Relaxed crystal structures

ScAlO3 (P63cm), relaxed in r2SCAN:
{"group": "P6_3cm", "cell": {"a": 5.594, "c": 11.334}, "sites": [["Sc", "2a", 0, 0, 0.274], ["Sc", "4b", "1/3", "2/3", 0.2337], ["Al", "6c", 0.3343, 0, -0.0007], ["O", "6c", 0.3076, 0, 0.1616], ["O", "6c", 0.6414, 0, 0.338], ["O", "2a", 0, 0, 0.4788], ["O", "4b", "1/3", "2/3", 0.014]]}

Sc2Si2O7 (C2/m), relaxed in r2SCAN:
{"group": "C2/m", "cell": {"a": 6.514, "b": 8.499, "c": 4.688, "beta": 102.8}, "sites": [["Sc", "4g", 0, 0.3097, 0], ["Si", "4i", 0.2239, 0, 0.408], ["O", "2c", 0, 0, 0.5], ["O", "4i", 0.3939, 0, 0.7205], ["O", "8j", 0.236, 0.1576, 0.2132]]}

ScTaO4 (P21/c), relaxed in r2SCAN:
{"group": "P2_1/c", "cell": {"a": 5.707, "b": 4.775, "c": 5.677, "beta": 112.94}, "sites": [["Sc", "2a", 0, 0, 0], ["Ta", "2d", 0.5, 0, 0.5], ["O", "4e", 0.1683, 0.1832, 0.364], ["O", "4e", 0.3624, 0.7075, 0.6685]]}

ScAsO4 (Cmmm), relaxed in r2SCAN:
{"group": "Cmmm", "cell": {"a": 6.733, "b": 6.373, "c": 2.951}, "sites": [["Sc", "2a", 0, 0, 0], ["As", "2c", 0.5, 0, 0.5], ["O", "4g", 0.3205, 0, 0], ["O", "4j", 0, 0.2205, 0.5]]}

ScSbO4 (Pnc2), relaxed in r2SCAN:
{"group": "Pnc2", "cell": {"a": 5.211, "b": 4.766, "c": 5.608}, "sites": [["Sc", "2a", 0, 0, 0.165], ["Sb", "2b", 0.5, 0, 0.823], ["O", "4c", 0.3378, 0.241, 0.0884], ["O", "4c", 0.8147, 0.2914, 0.3693]]}
